Relaxed point defects in SbInO4 (P2/c)

Each is one defect in a periodic cell, named by the atoms that it adds and removes. Nearby atoms may have rearranged, and its site needn't be the most stable one. Unless it was free, the lattice is the bulk crystal's, which may come from another functional.

Sb in place of one O atom (In16O63Sb17, charge +3), loosely relaxed in r2SCAN:
96
Lattice="9.6312 -5.7635 -0.0811 -9.6312 -5.7635 0.0811 0.4492 -5.7635 -10.4493" pbc="T T T"
O 4.229 -11.978 -10.27
O -0.611 -6.481 -10.148
O -0.464 -12.334 -9.956
O -5.42 -12.099 -10.049
O 4.067 -9.323 -10.017
O -0.933 -14.941 -9.906
O -0.893 -9.441 -9.93
O -5.78 -9.357 -9.798
In -2.361 -13.359 -9.169
Sb 5.26 -10.59 -9.207
In 2.863 -7.737 -9.194
Sb 0.611 -14.009 -9.102
In 3.24 -13.237 -9.077
Sb -4.461 -10.591 -9.084
Sb 0.42 -10.543 -9.109
In -2.032 -7.726 -9.084
Sb 0.461 -5.238 -9.081
O 6.434 -9.337 -8.353
O 6.165 -12.153 -8.256
O -3.29 -9.315 -8.269
O 1.669 -9.343 -8.331
O -3.453 -12.028 -8.062
O 1.449 -12.031 -8.139
O 1.428 -6.614 -8.058
O 4.07 -11.038 -7.602
O -0.76 -13.705 -7.517
O -5.624 -10.983 -7.458
O -0.718 -10.968 -7.483
O 3.945 -8.011 -7.372
O -0.83 -5.444 -7.445
O -0.904 -8.12 -7.325
O -5.704 -8.031 -7.167
In 7.551 -9.706 -6.613
In -2.154 -9.661 -6.48
In 2.738 -9.632 -6.531
Sb 5.065 -6.713 -6.518
Sb 0.305 -12.349 -6.439
Sb 0.242 -6.842 -6.439
Sb -4.492 -6.677 -6.449
In -6.855 -9.685 -6.336
O 6.408 -7.937 -5.86
O 1.497 -13.747 -5.826
O -3.282 -7.943 -5.686
O 6.107 -10.933 -5.613
O 1.501 -8.034 -5.64
O 1.263 -5.196 -5.636
O -3.565 -10.95 -5.527
O 1.32 -10.925 -5.501
O -0.862 -12.064 -4.888
O -5.653 -6.302 -4.852
O 3.96 -6.316 -4.9
O 3.815 -9.294 -4.752
O -0.814 -6.352 -4.815
O -1.002 -3.535 -4.791
O -1.043 -9.312 -4.693
O -5.817 -9.29 -4.609
Sb 4.993 -10.583 -3.959
In 7.405 -7.683 -4.015
Sb 0.192 -4.799 -3.966
Sb -4.619 -10.59 -3.861
Sb 0.162 -10.553 -3.868
In -2.254 -7.651 -3.872
In 2.612 -7.682 -3.888
In -7.049 -7.634 -3.887
O 6.195 -9.302 -3.184
O 1.392 -3.54 -3.162
O -3.417 -9.316 -3.084
O 1.373 -9.301 -3.058
O 1.154 -12.123 -3.025
O 1.232 -6.273 -2.967
O 6.031 -6.341 -3.025
O -3.647 -6.304 -2.91
O -0.958 -5.151 -2.305
O 3.918 -5.186 -2.31
O -0.935 -10.97 -2.242
O -5.763 -5.152 -2.23
O -6.022 -7.923 -2.068
O -1.142 -7.932 -2.089
O 3.642 -7.95 -2.063
O -1.167 -2.238 -2.136
Sb 4.946 -6.689 -1.395
Sb 0.064 -6.608 -1.412
In 2.487 -3.877 -1.36
Sb 0.098 -1.017 -1.374
In 2.45 -9.672 -1.304
In -2.336 -9.619 -1.316
Sb -4.805 -6.662 -1.298
In -2.397 -3.854 -1.306
O -3.616 -7.975 -0.558
O 6.039 -8 -0.513
O 1.2 -7.933 -0.478
O 1.239 -2.313 -0.502
O 5.964 -5.207 -0.374
O -8.495 -5.37 -0.336
O -3.752 -5.219 -0.258
O 1.025 -5.193 -0.337

Sb in place of one O atom (In16O63Sb17, charge +5), loosely relaxed in r2SCAN:
96
Lattice="9.6312 -5.7635 -0.0811 -9.6312 -5.7635 0.0811 0.4492 -5.7635 -10.4493" pbc="T T T"
O 4.198 -11.906 -10.318
O -0.698 -6.574 -10.209
O -5.422 -12.101 -10.057
O -0.493 -12.457 -9.952
O 4.075 -9.275 -10.009
O -0.795 -15.201 -9.909
O -0.927 -9.5 -9.921
O -5.795 -9.382 -9.779
Sb 5.258 -10.562 -9.216
In 2.851 -7.7 -9.174
Sb 0.244 -5.256 -9.206
In -2.401 -13.327 -9.145
In 3.396 -13.243 -9.115
Sb -4.463 -10.612 -9.073
Sb 0.421 -10.559 -9.123
In -2.104 -7.79 -9.101
Sb 0.599 -13.996 -9.037
O 6.483 -9.341 -8.384
O 6.137 -12.162 -8.278
O 1.681 -9.389 -8.339
O 1.444 -12.251 -8.225
O -3.309 -9.321 -8.239
O 1.431 -6.378 -8.136
O -3.444 -12.009 -8.035
O 4.062 -11.037 -7.616
O -0.779 -13.699 -7.533
O -5.626 -10.992 -7.455
O -0.648 -10.979 -7.479
O -0.757 -5.275 -7.515
O -0.887 -8.02 -7.361
O 3.941 -7.999 -7.376
O -5.728 -8.02 -7.165
In 7.499 -9.661 -6.577
In -2.128 -9.635 -6.471
In 2.76 -9.628 -6.525
Sb 0.278 -6.766 -6.461
Sb 5.057 -6.694 -6.507
Sb 0.303 -12.377 -6.394
Sb -4.495 -6.676 -6.443
In -6.845 -9.696 -6.341
O 6.399 -7.92 -5.854
O 1.485 -13.768 -5.803
O 1.53 -7.985 -5.701
O -3.262 -7.927 -5.695
O 6.092 -10.925 -5.616
O 1.268 -5.174 -5.617
O -3.553 -10.937 -5.526
O 1.337 -10.941 -5.504
O -0.854 -12.061 -4.86
O -0.828 -6.313 -4.863
O 3.96 -6.299 -4.895
O -5.654 -6.301 -4.848
O -1.003 -3.518 -4.787
O -1.005 -9.29 -4.703
O 3.804 -9.292 -4.739
O -5.811 -9.27 -4.623
In 7.382 -7.678 -4.005
Sb -4.612 -10.566 -3.872
Sb 4.982 -10.587 -3.948
Sb 0.179 -10.542 -3.863
In 2.614 -7.673 -3.902
In -7.031 -7.644 -3.871
In -2.229 -7.631 -3.874
Sb 0.18 -4.786 -3.945
O 6.181 -9.3 -3.183
O -3.405 -9.288 -3.109
O 1.385 -3.537 -3.13
O 1.203 -12.09 -2.979
O 1.368 -9.282 -3.026
O 1.224 -6.293 -2.962
O 6.044 -6.318 -3.02
O -3.634 -6.304 -2.9
O -0.973 -5.203 -2.301
O 3.93 -5.165 -2.326
O -0.933 -10.995 -2.249
O -5.749 -5.159 -2.204
O -1.162 -2.283 -2.154
O -1.103 -7.992 -2.067
O -6.001 -7.938 -2.058
O 3.601 -7.922 -2.049
In -2.368 -9.655 -1.353
Sb 4.939 -6.676 -1.416
Sb 0.079 -6.647 -1.41
Sb 0.083 -1.048 -1.41
In 2.48 -9.666 -1.298
Sb -4.784 -6.684 -1.291
In -2.41 -3.885 -1.321
In 2.506 -3.878 -1.343
O -3.564 -7.998 -0.546
O 5.981 -8.035 -0.526
O 1.243 -2.274 -0.486
O 5.976 -5.22 -0.37
O 1.01 -11.044 -0.31
O 1.229 -7.927 -0.312
O 0.988 -5.208 -0.338
O -3.729 -5.256 -0.228

Sb in place of one O atom (In16O63Sb17, charge +7), loosely relaxed in r2SCAN:
96
Lattice="9.6312 -5.7635 -0.0811 -9.6312 -5.7635 0.0811 0.4492 -5.7635 -10.4493" pbc="T T T"
O 4.114 -11.941 -10.253
O -0.702 -6.437 -10.209
O -5.303 -12.281 -10.038
O 4.038 -9.261 -10.041
O -0.668 -15.164 -9.874
O -0.475 -12.293 -9.945
O -5.727 -9.647 -9.882
O -1.062 -9.348 -9.937
Sb 0.586 -13.837 -9.246
In 4.544 -13.659 -9.219
Sb 5.151 -10.548 -9.198
Sb 0.365 -10.303 -9.237
In 2.861 -7.704 -9.164
In -2.41 -13.421 -9.131
Sb -4.39 -10.8 -9.096
In -2.015 -7.607 -9.071
Sb 0.381 -5.24 -9.146
O 1.555 -15.277 -8.42
O 6.506 -9.423 -8.379
O 6.039 -12.198 -8.268
O 1.748 -9.434 -8.337
O -3.414 -9.28 -8.324
O 1.412 -6.514 -8.111
O -3.301 -12.02 -7.976
O -0.574 -13.621 -7.638
O -0.463 -10.985 -7.569
O -5.567 -11.039 -7.481
O 4.075 -10.913 -7.519
O -0.791 -5.354 -7.547
O -0.882 -8.085 -7.356
O 3.965 -8.01 -7.371
O -5.859 -7.879 -7.241
In 7.463 -9.764 -6.545
In -6.886 -9.657 -6.482
In -2.219 -9.568 -6.48
In 2.741 -9.58 -6.455
Sb 5.062 -6.703 -6.488
Sb 0.26 -6.772 -6.441
Sb -4.627 -6.629 -6.381
Sb 0.205 -12.345 -6.268
O 6.434 -7.923 -5.883
O 1.499 -13.65 -5.848
O 1.5 -7.982 -5.656
O -3.346 -7.891 -5.712
O 6.05 -10.939 -5.552
O 1.251 -5.155 -5.637
O -3.562 -10.914 -5.535
O 1.269 -10.885 -5.464
O -0.874 -6.261 -4.881
O 3.967 -6.288 -4.892
O -0.982 -11.969 -4.832
O -5.746 -6.244 -4.802
O -0.998 -3.431 -4.845
O -5.878 -9.247 -4.71
O -1.054 -9.239 -4.719
O 3.782 -9.245 -4.685
In 7.314 -7.646 -3.99
Sb 0.162 -4.724 -3.995
Sb 4.934 -10.557 -3.909
Sb -4.665 -10.503 -3.908
In -7.078 -7.628 -3.876
In -2.269 -7.598 -3.897
In 2.605 -7.611 -3.878
Sb 0.132 -10.455 -3.826
O 6.127 -9.249 -3.173
O -3.461 -9.24 -3.112
O 1.322 -3.46 -3.142
O 1.132 -12.061 -2.993
O 1.332 -9.208 -3.005
O 1.208 -6.212 -2.985
O 5.999 -6.245 -3.007
O -3.646 -6.283 -2.916
O 3.846 -5.104 -2.363
O -1 -5.095 -2.329
O -0.947 -10.929 -2.22
O -5.751 -5.174 -2.169
O -6.028 -7.931 -2.076
O -1.147 -7.924 -2.067
O -1.268 -2.202 -2.107
O 3.579 -7.888 -2.027
Sb 0.033 -6.553 -1.477
In -2.392 -9.66 -1.358
Sb 4.856 -6.56 -1.428
In 2.453 -3.821 -1.367
Sb 0.053 -1.015 -1.394
In 2.453 -9.674 -1.328
Sb -4.754 -6.731 -1.325
In -2.515 -3.822 -1.324
O -3.526 -8.029 -0.552
O 1.211 -7.854 -0.375
O 5.818 -7.94 -0.389
O 5.903 -5.162 -0.353
O 1.135 -2.309 -0.429
O -3.667 -5.321 -0.255
O 0.956 -5.136 -0.347
O -8.568 -5.324 -0.239

Sb in place of one O atom (In16O63Sb17, charge -1), loosely relaxed in r2SCAN:
96
Lattice="9.6312 -5.7635 -0.0811 -9.6312 -5.7635 0.0811 0.4492 -5.7635 -10.4493" pbc="T T T"
O -0.654 -12.086 -10.172
O 4.314 -12.134 -10.199
O -5.402 -12.163 -10.073
O -5.54 -9.497 -10.072
O -0.603 -6.346 -10.092
O -0.768 -15.074 -9.953
O -0.895 -9.273 -10.013
O 3.955 -9.412 -9.942
In 3.011 -13.719 -9.428
Sb 5.302 -10.604 -9.232
In -2.028 -7.67 -9.155
In 2.79 -7.644 -9.17
Sb 0.399 -16.362 -9.137
In -1.96 -13.409 -9.134
Sb -4.375 -10.688 -9.1
Sb 0.307 -10.446 -9.149
O 6.501 -9.322 -8.468
O 1.651 -15.105 -8.373
O -3.24 -9.341 -8.344
O 1.399 -8.973 -8.318
O 6.291 -12.126 -8.248
O 1.418 -6.274 -8.156
O -3.423 -12.155 -8.124
Sb 2.112 -11.86 -7.928
O -5.543 -10.949 -7.478
O -0.881 -10.949 -7.47
O -0.732 -5.171 -7.503
O 4.436 -10.785 -7.449
O 3.854 -7.941 -7.354
O -1.033 -13.771 -7.273
O -5.638 -7.996 -7.253
O -0.988 -7.924 -7.315
In 7.448 -9.652 -6.604
Sb 0.271 -6.679 -6.555
Sb 5.068 -6.69 -6.557
In -2.155 -9.61 -6.502
In 2.584 -9.539 -6.522
Sb -4.441 -6.692 -6.495
Sb 0.132 -12.505 -6.382
In -6.962 -9.591 -6.448
O 6.24 -7.994 -5.763
O -3.304 -7.983 -5.662
O 1.453 -7.921 -5.684
O 1.38 -13.833 -5.571
O 1.279 -5.181 -5.579
O -3.558 -10.953 -5.534
O 1.186 -10.909 -5.377
O -3.437 -5.258 -5.437
O -5.64 -6.349 -4.88
O -0.836 -6.321 -4.912
O 3.955 -6.318 -4.919
O -0.948 -12.106 -4.784
O -5.87 -9.313 -4.66
O -1.115 -9.317 -4.668
O 3.737 -9.337 -4.74
O -1.089 -3.573 -4.719
Sb 4.952 -10.623 -3.982
In 7.339 -7.718 -3.97
Sb -4.651 -10.577 -3.889
In -2.222 -7.62 -3.891
In 2.564 -7.633 -3.913
Sb 0.162 -4.817 -3.942
Sb 0.091 -10.561 -3.844
In -7.083 -7.639 -3.828
O 6.124 -9.336 -3.161
O -3.454 -9.311 -3.077
O 1.313 -9.265 -3.113
O 1.355 -3.562 -3.106
O 1.152 -6.319 -2.982
O 5.999 -6.33 -3.032
O 1.16 -12.061 -2.888
O -3.657 -6.345 -2.909
O -1.013 -5.223 -2.35
O -5.783 -5.256 -2.262
O 3.879 -5.201 -2.329
O -0.982 -10.96 -2.214
O -5.973 -7.993 -2.063
O -1.164 -7.954 -2.107
O 3.661 -7.973 -2.14
O -1.169 -2.215 -2.104
In 2.421 -9.731 -1.444
Sb 4.911 -6.699 -1.401
In -2.343 -9.592 -1.288
Sb -4.751 -6.735 -1.276
Sb 0.052 -6.671 -1.322
In -2.38 -3.912 -1.34
In 2.462 -3.892 -1.338
Sb 0.04 -0.956 -1.287
O 1.261 -8.013 -0.63
O 6.097 -7.982 -0.604
O -3.569 -8.001 -0.453
O 0.979 -5.12 -0.482
O 1.277 -2.21 -0.528
O 5.943 -5.2 -0.428
O 1.069 -10.983 -0.327
O -3.734 -5.254 -0.312

Sb in place of one O atom (In16O63Sb17, charge +2, atomic moments summing to 0.7 μB), loosely relaxed in r2SCAN:
96
Lattice="9.6312 -5.7635 -0.0811 -9.6312 -5.7635 0.0811 0.4492 -5.7635 -10.4493" pbc="T T T"
O 4.238 -12.016 -10.226
O -0.679 -6.476 -10.216
O -5.426 -12.106 -10.091
O -0.592 -12.114 -10.085
O -0.975 -15.16 -9.99
O -0.855 -9.341 -9.967
O 4.031 -9.312 -10.008
O -5.733 -9.378 -9.787
Sb 9.86 -10.789 -9.379
In -2.045 -13.454 -9.218
In 3.024 -13.231 -9.165
Sb -4.386 -10.628 -9.159
Sb 0.392 -10.556 -9.18
Sb 5.25 -10.564 -9.205
In 2.801 -7.67 -9.186
In -2.069 -7.72 -9.119
O 1.598 -9.307 -8.354
O 6.446 -9.307 -8.358
O -3.272 -9.337 -8.289
O -3.337 -12.128 -8.175
O 6.198 -12.098 -8.235
O 1.365 -6.403 -8.18
O 1.379 -11.989 -8.102
Sb 1.171 -14.643 -7.697
O -5.496 -11.129 -7.567
O 4.064 -10.99 -7.604
O -0.823 -10.889 -7.537
O -0.818 -5.306 -7.463
O -0.66 -13.767 -7.403
O 3.957 -8.026 -7.407
O -0.943 -8.013 -7.344
O -5.732 -8.009 -7.212
In 7.47 -9.756 -6.569
In 2.722 -9.602 -6.574
Sb 5.182 -6.773 -6.627
In -2.175 -9.559 -6.47
Sb -4.547 -6.682 -6.482
Sb 0.262 -6.748 -6.529
Sb 0.202 -12.138 -6.443
In -6.555 -10.059 -6.205
O 1.339 -13.56 -5.78
O 6.454 -7.965 -5.845
O 1.524 -7.957 -5.733
O -3.322 -7.917 -5.662
O -3.552 -10.952 -5.582
O 6.042 -10.952 -5.596
O 1.253 -10.783 -5.496
O 1.279 -5.239 -5.532
O 3.961 -6.265 -5.028
O -0.94 -11.967 -4.87
O -5.72 -6.29 -4.867
O -0.836 -6.34 -4.874
O 3.799 -9.268 -4.773
O -1 -3.582 -4.768
O -1.036 -9.247 -4.698
O -5.739 -9.268 -4.559
In 7.442 -7.716 -4.001
Sb -4.561 -10.637 -3.861
Sb 4.933 -10.586 -3.946
In 2.586 -7.651 -3.93
In -7.075 -7.646 -3.895
In -2.232 -7.607 -3.864
Sb 0.166 -4.864 -3.897
Sb 0.135 -10.496 -3.835
O 6.196 -9.337 -3.201
O 1.41 -3.576 -3.179
O -3.377 -9.34 -3.127
O 1.381 -9.277 -3.052
O 1.138 -12.102 -3.036
O 6.022 -6.394 -3.04
O -3.684 -6.326 -2.931
O 1.204 -6.334 -2.915
O -0.973 -10.994 -2.265
O -0.945 -5.221 -2.265
O 3.919 -5.21 -2.342
O -5.801 -5.171 -2.223
O -1.133 -2.274 -2.152
O -6.011 -7.954 -2.094
O -1.122 -7.972 -2.088
O 3.654 -7.958 -2.122
Sb 4.914 -6.706 -1.379
In 2.493 -3.883 -1.361
Sb 0.084 -1.009 -1.39
In -2.385 -9.63 -1.34
In 2.449 -9.614 -1.268
Sb -4.801 -6.698 -1.301
Sb 0.086 -6.714 -1.278
In -2.363 -3.893 -1.322
O 6.043 -8.019 -0.556
O -3.593 -7.971 -0.534
O 1.263 -2.263 -0.537
O 1.043 -11.048 -0.418
O 1.27 -7.969 -0.377
O 5.911 -5.222 -0.398
O -3.757 -5.204 -0.341
O 1.085 -5.201 -0.336

Sb in place of one O atom (In16O63Sb17, charge +4, atomic moments summing to 0.8 μB), loosely relaxed in r2SCAN:
96
Lattice="9.6312 -5.7635 -0.0811 -9.6312 -5.7635 0.0811 0.4492 -5.7635 -10.4493" pbc="T T T"
O 4.211 -11.941 -10.296
O -0.653 -6.508 -10.169
O -5.422 -12.1 -10.054
O -0.485 -12.396 -9.957
O 4.069 -9.295 -10.011
O -0.859 -15.078 -9.906
O -0.91 -9.467 -9.928
O -5.779 -9.366 -9.788
In -2.378 -13.358 -9.154
Sb 5.256 -10.576 -9.213
In 2.851 -7.713 -9.179
Sb 0.607 -13.986 -9.064
In 3.325 -13.239 -9.092
Sb -4.459 -10.603 -9.078
Sb 0.417 -10.547 -9.118
In -2.065 -7.755 -9.093
Sb 0.348 -5.207 -9.142
O 6.45 -9.339 -8.363
O 6.148 -12.159 -8.268
O 1.678 -9.375 -8.334
O -3.293 -9.321 -8.256
O 1.436 -12.154 -8.201
O -3.444 -12.024 -8.054
O 1.421 -6.506 -8.099
O 4.055 -11.049 -7.615
O -0.767 -13.703 -7.526
O -5.621 -10.99 -7.456
O -0.677 -10.972 -7.479
O -0.81 -5.37 -7.479
O 3.944 -8.006 -7.372
O -0.898 -8.077 -7.34
O -5.711 -8.032 -7.164
In 7.524 -9.686 -6.593
In -2.14 -9.648 -6.473
In 2.75 -9.628 -6.526
Sb 0.261 -6.806 -6.456
Sb 5.066 -6.705 -6.514
Sb 0.301 -12.365 -6.412
Sb -4.493 -6.679 -6.445
In -6.85 -9.696 -6.343
O 6.409 -7.928 -5.857
O 1.493 -13.756 -5.816
O 1.513 -8.012 -5.668
O -3.27 -7.934 -5.688
O 6.095 -10.929 -5.617
O 1.266 -5.186 -5.629
O -3.557 -10.944 -5.526
O 1.33 -10.936 -5.505
O -0.858 -12.063 -4.872
O 3.962 -6.308 -4.9
O -5.655 -6.302 -4.849
O -0.821 -6.334 -4.842
O -1.001 -3.526 -4.787
O -1.021 -9.301 -4.696
O 3.811 -9.294 -4.745
O -5.815 -9.279 -4.618
Sb 4.988 -10.587 -3.953
In 7.395 -7.681 -4.007
Sb 0.188 -4.796 -3.959
Sb -4.615 -10.577 -3.867
Sb 0.173 -10.549 -3.864
In 2.615 -7.678 -3.897
In -7.041 -7.639 -3.877
In -2.238 -7.642 -3.872
O 6.19 -9.303 -3.184
O -3.409 -9.302 -3.098
O 1.389 -3.541 -3.148
O 1.179 -12.106 -3
O 1.372 -9.292 -3.039
O 1.229 -6.285 -2.966
O 6.035 -6.332 -3.024
O -3.64 -6.307 -2.906
O -0.938 -10.982 -2.25
O -0.966 -5.178 -2.307
O 3.924 -5.174 -2.32
O -5.755 -5.157 -2.216
O -1.117 -7.964 -2.077
O -6.009 -7.931 -2.063
O 3.62 -7.936 -2.057
O -1.166 -2.256 -2.14
Sb 4.941 -6.682 -1.407
Sb 0.073 -6.626 -1.414
In 2.497 -3.875 -1.352
Sb 0.086 -1.025 -1.387
In 2.47 -9.669 -1.297
In -2.352 -9.638 -1.334
Sb -4.793 -6.673 -1.292
In -2.402 -3.868 -1.315
O -3.585 -7.985 -0.55
O 6.012 -8.016 -0.52
O 1.241 -2.288 -0.494
O 1.065 -11.079 -0.373
O 1.216 -7.919 -0.382
O 5.968 -5.213 -0.373
O 0.999 -5.197 -0.34
O -3.74 -5.236 -0.245

Sb in place of one O atom (In16O63Sb17, charge +6, atomic moments summing to 0.7 μB), loosely relaxed in r2SCAN:
96
Lattice="9.6312 -5.7635 -0.0811 -9.6312 -5.7635 0.0811 0.4492 -5.7635 -10.4493" pbc="T T T"
O 4.125 -11.954 -10.248
O -0.72 -6.349 -10.211
O -5.328 -12.282 -10.051
O -0.489 -12.244 -9.953
O 4.014 -9.266 -10.04
O -5.711 -9.633 -9.883
O -1.024 -9.317 -9.945
O -0.558 -15.001 -9.815
In 4.592 -13.67 -9.211
Sb 5.153 -10.538 -9.206
Sb 0.331 -10.38 -9.24
In 2.828 -7.709 -9.164
Sb 0.801 -13.691 -9.099
In -2.289 -13.439 -9.127
Sb -4.393 -10.82 -9.102
In -1.981 -7.587 -9.083
Sb 0.374 -5.138 -9.15
O 1.607 -15.313 -8.381
O 1.707 -9.47 -8.351
O 6.502 -9.417 -8.393
O 6.048 -12.2 -8.275
O -3.398 -9.302 -8.34
O 1.361 -6.51 -8.151
O -3.323 -12.072 -8.007
O -0.674 -13.671 -7.547
O -5.562 -11.049 -7.48
O -0.54 -10.987 -7.55
O 4.084 -10.908 -7.524
O -0.796 -5.331 -7.547
O 3.935 -8.014 -7.371
O -0.904 -8.066 -7.348
O -5.842 -7.881 -7.246
In 7.479 -9.728 -6.56
In -6.877 -9.666 -6.468
In -2.207 -9.59 -6.5
In 2.714 -9.598 -6.47
Sb 0.252 -6.758 -6.457
Sb 5.061 -6.717 -6.499
Sb -4.615 -6.621 -6.384
Sb 0.163 -12.378 -6.276
O 6.409 -7.936 -5.856
O 1.484 -13.661 -5.832
O 1.493 -7.978 -5.677
O -3.353 -7.904 -5.723
O 6.058 -10.929 -5.556
O 1.248 -5.16 -5.631
O -3.561 -10.923 -5.543
O 1.246 -10.91 -5.487
O -0.881 -6.272 -4.885
O 3.962 -6.289 -4.903
O -0.985 -11.984 -4.808
O -5.745 -6.248 -4.807
O -1.014 -3.448 -4.81
O -1.059 -9.25 -4.732
O 3.776 -9.257 -4.702
O -5.866 -9.247 -4.707
In 7.312 -7.659 -3.973
Sb 0.154 -4.747 -3.985
Sb 4.932 -10.562 -3.908
Sb -4.655 -10.511 -3.911
In -7.085 -7.631 -3.876
In -2.278 -7.613 -3.913
In 2.601 -7.615 -3.895
Sb 0.128 -10.465 -3.841
O 6.123 -9.259 -3.154
O -3.454 -9.255 -3.105
O 1.323 -3.477 -3.148
O 1.126 -12.063 -2.994
O 1.34 -9.222 -3.037
O 5.992 -6.259 -3.011
O 1.19 -6.238 -2.987
O -3.654 -6.296 -2.922
O 3.844 -5.11 -2.37
O -0.996 -5.118 -2.318
O -0.95 -10.909 -2.223
O -5.76 -5.176 -2.169
O -6.022 -7.944 -2.085
O -1.167 -7.925 -2.09
O -1.269 -2.185 -2.084
O 3.595 -7.894 -2.048
Sb 0.032 -6.591 -1.455
Sb 4.854 -6.559 -1.428
In 2.439 -3.828 -1.368
Sb 0.048 -0.982 -1.382
In 2.441 -9.651 -1.325
In -2.366 -9.626 -1.334
Sb -4.757 -6.74 -1.322
In -2.496 -3.834 -1.314
O -3.527 -8.022 -0.526
O 1.184 -7.902 -0.435
O 5.837 -7.93 -0.391
O 0.961 -5.143 -0.363
O 5.9 -5.145 -0.368
O 1.144 -2.28 -0.45
O 1.06 -11.063 -0.325
O -3.678 -5.318 -0.263

Sb in place of one In atom (In15O64Sb17, charge +2), relaxed in r2SCAN:
96
Lattice="9.6312 -5.7635 -0.0811 -9.6312 -5.7635 0.0811 0.4492 -5.7635 -10.4493" pbc="T T T"
O -0.597 -12.098 -10.108
O -5.448 -12.046 -10.077
O -0.625 -6.32 -10.122
O 4.1 -12.206 -10.05
O 3.977 -9.353 -9.976
O -0.798 -15.074 -9.946
O -5.707 -9.263 -9.855
O -0.828 -9.328 -9.944
Sb 0.384 -16.366 -9.159
Sb 2.801 -13.505 -9.164
Sb 0.414 -10.583 -9.188
In 2.801 -7.652 -9.164
In -2.014 -13.42 -9.115
Sb -4.415 -10.602 -9.088
Sb 5.187 -10.583 -9.14
In -2.016 -7.656 -9.133
O 1.679 -15.028 -8.396
O 1.625 -9.353 -8.354
O 6.428 -9.327 -8.387
O 1.501 -12.208 -8.281
O -3.232 -9.311 -8.302
O 6.2 -12.097 -8.222
O 1.418 -6.284 -8.172
O -3.405 -12.083 -8.127
O -0.632 -10.988 -7.528
O 4.08 -10.953 -7.512
O -5.541 -10.937 -7.459
O -0.702 -5.161 -7.504
O -0.881 -13.74 -7.35
O -5.801 -7.933 -7.398
O 3.89 -7.95 -7.376
O -0.931 -7.956 -7.341
In 7.512 -9.614 -6.586
Sb 5.102 -6.688 -6.564
Sb 0.309 -12.48 -6.521
In -2.106 -9.647 -6.53
In 2.691 -9.604 -6.535
Sb -4.518 -6.671 -6.49
Sb 0.272 -6.686 -6.53
In -6.941 -9.682 -6.424
O 1.539 -13.741 -5.758
O 6.316 -7.958 -5.781
O -3.355 -7.985 -5.719
O 1.485 -7.958 -5.745
O 1.308 -10.976 -5.574
O 6.113 -10.952 -5.607
O 1.279 -5.202 -5.556
O -3.521 -10.957 -5.52
O -0.826 -12.108 -4.903
O -5.647 -6.345 -4.866
O -0.848 -6.337 -4.886
O 3.97 -6.323 -4.93
O -5.83 -9.312 -4.679
O -1.043 -9.334 -4.734
O 3.77 -9.329 -4.741
O -1.032 -3.552 -4.719
Sb 4.996 -10.599 -3.965
In 7.391 -7.659 -3.98
Sb -4.641 -10.604 -3.871
Sb 0.163 -10.605 -3.927
In -7.047 -7.657 -3.851
In -2.24 -7.682 -3.9
In 2.567 -7.657 -3.948
Sb 0.155 -4.835 -3.915
O 6.184 -9.316 -3.164
O -3.435 -9.333 -3.065
O 1.351 -9.312 -3.121
O 1.383 -3.566 -3.141
O 5.976 -6.344 -2.977
O 1.181 -12.087 -2.95
O -3.633 -6.338 -2.914
O 1.167 -6.345 -2.935
O -0.959 -10.957 -2.279
O -0.963 -5.188 -2.274
O 3.843 -5.212 -2.306
O -5.759 -5.203 -2.245
O -5.966 -7.958 -2.054
O -1.126 -7.984 -2.081
O 3.613 -7.977 -2.122
O -1.164 -2.195 -2.099
In 2.463 -9.682 -1.376
Sb 4.842 -6.715 -1.358
In -2.373 -9.648 -1.269
Sb -4.752 -6.687 -1.27
Sb 0.038 -6.67 -1.313
In -2.362 -3.849 -1.295
In 2.46 -3.841 -1.345
Sb 0.049 -0.925 -1.317
O -3.549 -7.956 -0.458
O 6.034 -7.976 -0.531
O 1.261 -2.186 -0.504
O 1.321 -7.932 -0.4
O 1.071 -5.191 -0.369
O 5.783 -5.223 -0.352
O 1.06 -10.936 -0.341
O -3.778 -5.161 -0.296
